Relaxed structures from a DFT study of HCO adsorbed on Mo(110) precovered with 10.7 F per nm²

They can include metastable forms and reference structures, such as a clean host or a free molecule. Learned potentials proposed many of the starting structures, and made any amorphous part.

A slab (CF12HMo64O), relaxed in rev-vdW-DF2 with the first 32 atoms held:
79
Lattice="10.9074 0 0 -3.6358 10.2836 0 0 0 22.5" pbc="T T F"
Mo 0 0 6
Mo 2.727 0 6
Mo 5.454 0 6
Mo 8.181 0 6
Mo -0.909 2.571 6
Mo 1.818 2.571 6
Mo 4.545 2.571 6
Mo 7.272 2.571 6
Mo -1.818 5.142 6
Mo 0.909 5.142 6
Mo 3.636 5.142 6
Mo 6.363 5.142 6
Mo -2.727 7.713 6
Mo 0 7.713 6
Mo 2.727 7.713 6
Mo 5.454 7.713 6
Mo 0.909 1.285 8.226
Mo 3.636 1.285 8.226
Mo 6.363 1.285 8.226
Mo 9.089 1.285 8.226
Mo 0 3.856 8.226
Mo 2.727 3.856 8.226
Mo 5.454 3.856 8.226
Mo 8.181 3.856 8.226
Mo -0.909 6.427 8.226
Mo 1.818 6.427 8.226
Mo 4.545 6.427 8.226
Mo 7.272 6.427 8.226
Mo -1.818 8.998 8.226
Mo 0.909 8.998 8.226
Mo 3.636 8.998 8.226
Mo 6.363 8.998 8.226
Mo 2.719 0.001 10.423
Mo 1.811 2.574 10.417
Mo 7.29 2.565 10.418
Mo 0.89 5.138 10.432
Mo -0.005 7.704 10.439
Mo 5.417 7.708 10.425
Mo 4.542 10.26 10.445
Mo 4.561 2.569 10.475
Mo -1.768 5.108 10.505
Mo 3.643 5.138 10.518
Mo 6.359 5.126 10.455
Mo -2.701 7.687 10.458
Mo 2.733 7.7 10.522
Mo 1.827 10.265 10.494
Mo 7.26 10.278 10.482
Mo -0.89 2.557 10.55
Mo 7.231 6.469 12.505
Mo 6.456 1.279 12.578
Mo 9.037 1.268 12.646
Mo 8.146 3.842 12.634
Mo 2.698 3.914 12.596
Mo 1.749 6.44 12.6
Mo -1.861 8.939 12.615
Mo 6.411 8.975 12.614
Mo 0.88 9.095 12.576
Mo 1.15 1.307 12.715
Mo 3.588 1.295 12.662
Mo 5.659 3.772 12.681
Mo 0.206 3.892 12.815
Mo -0.778 6.409 12.774
Mo 4.752 6.523 12.777
Mo 3.755 9.007 12.777
F 3.924 2.962 14.043
F 2.987 5.513 14.023
F 8.288 5.498 14.037
F 2.016 8.046 14.013
O 10.116 0.158 14.103
F 9.289 2.875 14.079
C -3.073 10.021 14.117
F 4.331 0.17 14.228
F 5.526 5.156 14.249
F 7.085 0.185 14.289
F -1.115 7.843 14.282
F 0.887 2.58 14.36
F -0.094 5.205 14.399
F 4.538 7.861 14.38
H -2.754 9.798 15.147

A slab (CF12HMo64O), relaxed in rev-vdW-DF2 with the first 32 atoms held:
79
Lattice="10.9074 0 0 -3.6358 10.2836 0 0 0 22.5" pbc="T T F"
Mo 0 0 6
Mo 2.727 0 6
Mo 5.454 0 6
Mo 8.181 0 6
Mo -0.909 2.571 6
Mo 1.818 2.571 6
Mo 4.545 2.571 6
Mo 7.272 2.571 6
Mo -1.818 5.142 6
Mo 0.909 5.142 6
Mo 3.636 5.142 6
Mo 6.363 5.142 6
Mo -2.727 7.713 6
Mo 0 7.713 6
Mo 2.727 7.713 6
Mo 5.454 7.713 6
Mo 0.909 1.285 8.226
Mo 3.636 1.285 8.226
Mo 6.363 1.285 8.226
Mo 9.089 1.285 8.226
Mo 0 3.856 8.226
Mo 2.727 3.856 8.226
Mo 5.454 3.856 8.226
Mo 8.181 3.856 8.226
Mo -0.909 6.427 8.226
Mo 1.818 6.427 8.226
Mo 4.545 6.427 8.226
Mo 7.272 6.427 8.226
Mo -1.818 8.998 8.226
Mo 0.909 8.998 8.226
Mo 3.636 8.998 8.226
Mo 6.363 8.998 8.226
Mo 2.719 0.003 10.419
Mo 1.802 2.577 10.409
Mo 7.288 2.558 10.427
Mo 0.889 5.14 10.43
Mo -0.004 7.704 10.432
Mo 5.418 7.708 10.424
Mo 4.565 2.566 10.475
Mo -1.767 5.106 10.509
Mo 3.643 5.137 10.516
Mo 6.362 5.124 10.457
Mo -2.697 7.689 10.462
Mo 2.737 7.697 10.518
Mo 1.836 10.264 10.498
Mo 4.542 10.262 10.451
Mo 7.263 10.279 10.486
Mo -0.889 2.556 10.555
Mo 7.234 6.469 12.504
Mo 3.58 1.315 12.618
Mo 6.453 1.254 12.622
Mo 8.141 3.829 12.638
Mo 2.689 3.922 12.591
Mo 1.757 6.46 12.599
Mo -1.835 8.951 12.627
Mo 6.428 8.971 12.611
Mo 0.887 9.079 12.569
Mo 1.146 1.305 12.727
Mo 9.024 1.261 12.655
Mo 5.662 3.77 12.683
Mo 0.208 3.895 12.81
Mo -0.769 6.429 12.781
Mo 4.756 6.508 12.78
Mo 3.776 8.976 12.785
F 3.923 2.969 14.024
F 2.981 5.511 14.021
F 8.294 5.496 14.029
F 2.008 8.06 14.036
O 10.11 0.139 14.107
F 4.628 0.34 14.114
F 9.273 2.865 14.091
C -3.076 10.013 14.126
F 7.25 0.195 14.29
F 5.521 5.144 14.256
F -1.125 7.835 14.304
F 0.877 2.581 14.361
F -0.101 5.202 14.395
F 4.523 7.822 14.392
H -2.765 9.78 15.155

A slab (CF12HMo64O), relaxed in rev-vdW-DF2 with the first 32 atoms held:
79
Lattice="10.9074 0 0 -3.6358 10.2836 0 0 0 22.5" pbc="T T F"
Mo 0 0 6
Mo 2.727 0 6
Mo 5.454 0 6
Mo 8.181 0 6
Mo -0.909 2.571 6
Mo 1.818 2.571 6
Mo 4.545 2.571 6
Mo 7.272 2.571 6
Mo -1.818 5.142 6
Mo 0.909 5.142 6
Mo 3.636 5.142 6
Mo 6.363 5.142 6
Mo -2.727 7.713 6
Mo 0 7.713 6
Mo 2.727 7.713 6
Mo 5.454 7.713 6
Mo 0.909 1.285 8.226
Mo 3.636 1.285 8.226
Mo 6.363 1.285 8.226
Mo 9.089 1.285 8.226
Mo 0 3.856 8.226
Mo 2.727 3.856 8.226
Mo 5.454 3.856 8.226
Mo 8.181 3.856 8.226
Mo -0.909 6.427 8.226
Mo 1.818 6.427 8.226
Mo 4.545 6.427 8.226
Mo 7.272 6.427 8.226
Mo -1.818 8.998 8.226
Mo 0.909 8.998 8.226
Mo 3.636 8.998 8.226
Mo 6.363 8.998 8.226
Mo 1.807 2.579 10.408
Mo 7.264 2.552 10.435
Mo 0.9 5.148 10.425
Mo 6.363 5.136 10.434
Mo 5.438 7.704 10.423
Mo -0.924 10.274 10.444
Mo 4.557 10.251 10.425
Mo -0.885 2.56 10.524
Mo 4.555 2.576 10.513
Mo -1.767 5.104 10.509
Mo 3.665 5.136 10.53
Mo -2.704 7.692 10.454
Mo -0.003 7.718 10.463
Mo 2.736 7.703 10.494
Mo 1.803 10.28 10.476
Mo 7.261 10.281 10.482
Mo 7.261 6.428 12.497
Mo 6.554 1.228 12.62
Mo 2.667 3.926 12.602
Mo 8.148 3.878 12.607
Mo 1.764 6.483 12.603
Mo -1.949 8.924 12.627
Mo 0.942 9.104 12.62
Mo 1.123 1.313 12.706
Mo 3.543 1.296 12.671
Mo 9.029 1.254 12.659
Mo 6.358 8.903 12.667
Mo 3.593 9.02 12.655
Mo 5.662 3.822 12.787
Mo 0.213 3.892 12.807
Mo -0.766 6.412 12.767
Mo 4.786 6.432 12.772
F 2.964 5.527 14.035
O 10.075 0.145 14.104
F 3.758 2.92 14.073
F 9.206 2.855 14.082
F 8.311 5.51 14.054
F 2.108 8.074 14.073
C -3.102 10.036 14.12
F 4.738 8.118 14.207
F 4.166 0.099 14.255
F 6.205 2.367 14.302
F -1.074 7.891 14.254
F 0.806 2.558 14.356
F -0.079 5.202 14.393
F 5.447 5.178 14.363
H -2.773 9.849 15.154

A slab (CF12HMo64O), relaxed in rev-vdW-DF2 with the first 32 atoms held:
79
Lattice="10.9074 0 0 -3.6358 10.2836 0 0 0 22.5" pbc="T T F"
Mo 0 0 6
Mo 2.727 0 6
Mo 5.454 0 6
Mo 8.181 0 6
Mo -0.909 2.571 6
Mo 1.818 2.571 6
Mo 4.545 2.571 6
Mo 7.272 2.571 6
Mo -1.818 5.142 6
Mo 0.909 5.142 6
Mo 3.636 5.142 6
Mo 6.363 5.142 6
Mo -2.727 7.713 6
Mo 0 7.713 6
Mo 2.727 7.713 6
Mo 5.454 7.713 6
Mo 0.909 1.285 8.226
Mo 3.636 1.285 8.226
Mo 6.363 1.285 8.226
Mo 9.089 1.285 8.226
Mo 0 3.856 8.226
Mo 2.727 3.856 8.226
Mo 5.454 3.856 8.226
Mo 8.181 3.856 8.226
Mo -0.909 6.427 8.226
Mo 1.818 6.427 8.226
Mo 4.545 6.427 8.226
Mo 7.272 6.427 8.226
Mo -1.818 8.998 8.226
Mo 0.909 8.998 8.226
Mo 3.636 8.998 8.226
Mo 6.363 8.998 8.226
Mo 1.795 2.539 10.402
Mo -0.911 2.579 10.441
Mo 7.259 2.584 10.449
Mo 5.462 7.72 10.4
Mo 5.476 -0.001 10.499
Mo 8.193 0.006 10.48
Mo 4.538 2.569 10.453
Mo -1.79 5.128 10.505
Mo 0.926 5.121 10.501
Mo 3.659 5.125 10.455
Mo 6.379 5.114 10.515
Mo -2.705 7.707 10.474
Mo 0.028 7.707 10.466
Mo 2.749 7.72 10.463
Mo -3.622 10.259 10.477
Mo -0.894 10.265 10.47
Mo 7.314 6.519 12.538
Mo 3.665 1.229 12.604
Mo 0.932 1.3 12.616
Mo 6.322 1.268 12.595
Mo 9.052 1.333 12.579
Mo 2.755 3.698 12.607
Mo 4.613 6.409 12.649
Mo -0.76 6.479 12.643
Mo 6.365 8.903 12.618
Mo -0.016 3.743 12.71
Mo 5.508 3.838 12.742
Mo 2.033 6.393 12.679
Mo 3.776 8.796 12.667
Mo 0.927 8.889 12.709
Mo -1.698 8.967 12.693
Mo 8.191 3.696 12.771
F 7.603 0.341 14.02
F 10.306 0.42 14.007
F 8.572 5.696 13.985
F 2.144 0.408 14.106
F 4.911 0.393 14.085
C 3.35 5.111 14.088
F 0.498 5.564 14.058
F 7.65 8.243 14.142
F 1.329 2.983 14.162
F -0.524 8.117 14.239
F 2.247 8.167 14.199
F 9.597 3.413 14.337
O 4.745 5.145 14.27
F 6.855 3.62 14.36
H 2.82 5.226 15.051

A slab (F12Mo64), relaxed in rev-vdW-DF2 with the first 32 atoms held:
76
Lattice="10.9074 0 0 -3.6358 10.2836 0 0 0 22.5" pbc="T T F"
Mo 0 0 6
Mo 2.727 0 6
Mo 5.454 0 6
Mo 8.181 0 6
Mo -0.909 2.571 6
Mo 1.818 2.571 6
Mo 4.545 2.571 6
Mo 7.272 2.571 6
Mo -1.818 5.142 6
Mo 0.909 5.142 6
Mo 3.636 5.142 6
Mo 6.363 5.142 6
Mo -2.727 7.713 6
Mo 0 7.713 6
Mo 2.727 7.713 6
Mo 5.454 7.713 6
Mo 0.909 1.285 8.226
Mo 3.636 1.285 8.226
Mo 6.363 1.285 8.226
Mo 9.089 1.285 8.226
Mo 0 3.856 8.226
Mo 2.727 3.856 8.226
Mo 5.454 3.856 8.226
Mo 8.181 3.856 8.226
Mo -0.909 6.427 8.226
Mo 1.818 6.427 8.226
Mo 4.545 6.427 8.226
Mo 7.272 6.427 8.226
Mo -1.818 8.998 8.226
Mo 0.909 8.998 8.226
Mo 3.636 8.998 8.226
Mo 6.363 8.998 8.226
Mo 1.803 2.554 10.436
Mo 7.252 2.555 10.441
Mo 0.904 5.136 10.427
Mo 6.356 5.144 10.432
Mo 5.452 7.726 10.436
Mo -3.628 10.275 10.418
Mo 4.55 10.269 10.416
Mo -0.899 2.561 10.488
Mo 4.547 2.572 10.514
Mo -1.77 5.11 10.521
Mo 3.668 5.129 10.541
Mo -2.697 7.694 10.469
Mo 0.004 7.718 10.472
Mo 2.749 7.7 10.505
Mo -0.916 10.26 10.455
Mo 1.807 10.278 10.475
Mo 7.241 6.444 12.521
Mo 6.525 1.233 12.616
Mo 9.123 1.241 12.561
Mo 2.654 3.894 12.611
Mo 8.103 3.896 12.605
Mo 1.765 6.463 12.612
Mo -1.953 8.985 12.617
Mo 6.394 8.974 12.603
Mo 0.977 9.097 12.636
Mo 1.01 1.202 12.657
Mo 3.555 1.252 12.664
Mo -0.734 6.377 12.748
Mo 3.621 9.077 12.669
Mo 0.178 3.812 12.806
Mo 5.639 3.821 12.803
Mo 4.791 6.381 12.759
F 9.193 2.82 14.047
F 3.707 2.858 14.081
F 2.871 5.477 14.075
F 8.336 5.545 14.055
F 2.18 8.076 14.075
F 4.884 8.239 14.149
F -1.055 7.943 14.191
F 4.135 0.053 14.275
F 0.744 2.361 14.338
F 6.203 2.361 14.309
F -0.055 5.146 14.379
F 5.387 5.151 14.392
